Relaxed structures: P63/mmc MoSe2(0001) on I4/mmm Sr3Ti2O7(001)

5 cells of MoSe2(0001) on 3 of Sr3Ti2O7(001), with [1-100] along [1-10]; the film is strained by −0.1% and −3.9% in the plane and +1.1% along its normal. The learned potential PET-MAD placed the film on the substrate, for up to three pairs of terminations. DFT then relaxed up to 6 Å on each side of the interface, with the rest of the substrate held and the rest of the film rigid, and the same atoms of each slab alone.

The interface (20 Mo, 42 O, 40 Se, 18 Sr and 12 Ti atoms), relaxed in r2SCAN+rVV10:
132
Lattice="3.896 3.896 0 -7.7921 3.896 0 0 0 57.6" pbc="T T F"
O -3.9 3.893 6.668
O -0.004 3.893 6.668
O 3.892 3.893 6.668
Sr -1.94 1.952 6.869
Sr -5.836 5.848 6.869
Sr -1.94 5.848 6.869
O -0.001 1.946 8.617
Ti -7.787 3.898 8.577
O -5.845 3.894 8.617
Ti -3.891 3.898 8.577
O -1.949 3.894 8.617
Ti 0.005 3.898 8.577
O 1.947 3.894 8.617
O -3.897 5.842 8.617
O -0.001 5.842 8.617
Sr -1.943 1.949 10.6
O -3.898 3.894 10.585
O -0.002 3.894 10.585
O 3.894 3.894 10.585
Sr -5.839 5.845 10.6
Sr -1.943 5.845 10.6
O -3.896 1.948 12.525
O 0 1.948 12.525
O -5.844 3.896 12.525
O -1.948 3.896 12.525
O 1.948 3.896 12.525
O -3.896 5.844 12.525
Ti 0 0 12.554
Ti -3.896 3.896 12.554
Ti 0 3.896 12.554
Sr -1.948 1.948 14.322
Sr 1.948 1.948 14.322
Sr -1.948 5.844 14.322
O 0 0 14.511
O -3.896 3.896 14.511
O 0 3.896 14.511
O -1.948 1.948 16.797
O 1.948 1.948 16.797
O -1.948 5.844 16.797
Sr 0 0 16.986
Sr -3.896 3.896 16.986
Sr 0 3.896 16.986
O -3.896 1.948 18.784
Ti -1.948 1.948 18.754
O 0 1.948 18.784
Ti 1.948 1.948 18.754
O -5.844 3.896 18.784
O -1.948 3.896 18.784
O 1.948 3.896 18.784
O -3.896 5.844 18.784
Ti -1.948 5.844 18.754
O -1.951 1.946 20.731
O 1.945 1.945 20.731
Sr -3.895 3.896 20.719
Sr 0 3.894 20.719
Sr 3.895 3.895 20.719
O -1.945 5.848 20.732
O -3.898 1.949 22.702
Ti -1.948 1.946 22.728
O -0.001 1.944 22.693
O -5.843 3.895 22.703
O -1.947 3.895 22.683
O 1.943 3.896 22.691
Ti -5.844 5.842 22.728
O -3.897 5.845 22.682
Ti -1.947 5.843 22.728
Sr -3.885 3.906 24.455
Sr -0.005 3.89 24.451
Sr -3.902 7.784 24.451
O -1.941 1.956 24.644
O 1.958 1.959 24.644
O -1.972 5.821 24.647
Se 0.591 1.329 27.605
Se -4.861 2.881 27.608
Se -1.742 3.659 27.603
Se 1.379 4.437 27.605
Se -4.085 6.001 27.603
Mo -1.216 1.853 29.285
Mo 1.902 2.631 29.285
Mo -6.668 3.413 29.285
Mo -3.548 4.195 29.288
Mo -0.433 4.97 29.286
Se 0.592 1.323 30.964
Se -4.86 2.883 30.963
Se -1.743 3.662 30.964
Se 1.373 4.439 30.964
Se -4.081 6 30.964
Se -1.193 1.876 34.171
Se 1.924 2.655 34.171
Se -6.647 3.434 34.171
Se -3.53 4.214 34.171
Se -0.414 4.993 34.171
Mo 0.616 1.347 35.853
Mo -4.838 2.905 35.853
Mo -1.721 3.685 35.853
Mo 1.395 4.464 35.853
Mo -4.059 6.022 35.853
Se -1.193 1.876 37.535
Se 1.924 2.655 37.535
Se -6.648 3.434 37.535
Se -3.531 4.214 37.535
Se -0.414 4.993 37.535
Se 0.62 1.357 40.803
Se -4.835 2.916 40.803
Se -1.718 3.695 40.803
Se 1.399 4.474 40.803
Se -4.055 6.032 40.803
Mo -1.189 1.886 42.483
Mo 1.928 2.666 42.483
Mo -6.643 3.445 42.483
Mo -3.526 4.224 42.483
Mo -0.41 5.003 42.483
Se 0.621 1.357 44.163
Se -4.833 2.915 44.163
Se -1.716 3.695 44.163
Se 1.401 4.474 44.163
Se -4.054 6.032 44.163
Se -1.208 1.87 47.459
Se 1.909 2.65 47.459
Se -6.662 3.429 47.459
Se -3.545 4.208 47.459
Se -0.428 4.987 47.459
Mo 0.6 1.341 49.131
Mo -4.854 2.899 49.131
Mo -1.737 3.678 49.131
Mo 1.379 4.457 49.131
Mo -4.075 6.016 49.131
Se -1.207 1.87 50.808
Se 1.91 2.649 50.808
Se -6.661 3.429 50.808
Se -3.544 4.208 50.808
Se -0.427 4.987 50.808

The strained slab of P63/mmc MoSe2(0001) alone (20 Mo and 40 Se atoms), relaxed in r2SCAN+rVV10:
60
Lattice="3.896 3.896 0 -7.7921 3.896 0 0 0 38.4" pbc="T T F"
Se 0.597 1.32 7.565
Se -4.858 2.878 7.565
Se -1.741 3.657 7.565
Se 1.376 4.436 7.565
Se -4.079 5.995 7.565
Mo -1.211 1.85 9.243
Mo 1.906 2.629 9.243
Mo -6.665 3.408 9.243
Mo -3.549 4.187 9.243
Mo -0.432 4.966 9.243
Se 0.597 1.319 10.923
Se -4.858 2.878 10.923
Se -1.741 3.657 10.922
Se 1.376 4.436 10.922
Se -4.078 5.995 10.922
Se -1.238 1.832 14.204
Se 1.878 2.611 14.204
Se -6.693 3.39 14.204
Se -3.576 4.17 14.204
Se -0.459 4.949 14.204
Mo 0.571 1.303 15.886
Mo -4.884 2.861 15.886
Mo -1.767 3.641 15.886
Mo 1.35 4.42 15.886
Mo -4.104 5.978 15.886
Se -1.239 1.832 17.568
Se 1.878 2.611 17.568
Se -6.693 3.39 17.568
Se -3.576 4.17 17.568
Se -0.459 4.949 17.568
Se 0.574 1.313 20.836
Se -4.88 2.871 20.836
Se -1.763 3.651 20.836
Se 1.354 4.43 20.836
Se -4.101 5.988 20.836
Mo -1.234 1.842 22.516
Mo 1.882 2.621 22.516
Mo -6.689 3.401 22.516
Mo -3.572 4.18 22.516
Mo -0.455 4.959 22.516
Se 0.576 1.313 24.196
Se -4.879 2.871 24.196
Se -1.762 3.65 24.196
Se 1.355 4.43 24.196
Se -4.099 5.988 24.196
Se -1.253 1.826 27.492
Se 1.864 2.605 27.492
Se -6.708 3.385 27.492
Se -3.591 4.164 27.492
Se -0.474 4.943 27.492
Mo 0.555 1.297 29.164
Mo -4.9 2.855 29.164
Mo -1.783 3.634 29.164
Mo 1.334 4.413 29.164
Mo -4.12 5.972 29.164
Se -1.252 1.826 30.841
Se 1.865 2.605 30.841
Se -6.707 3.385 30.841
Se -3.59 4.164 30.841
Se -0.473 4.943 30.841
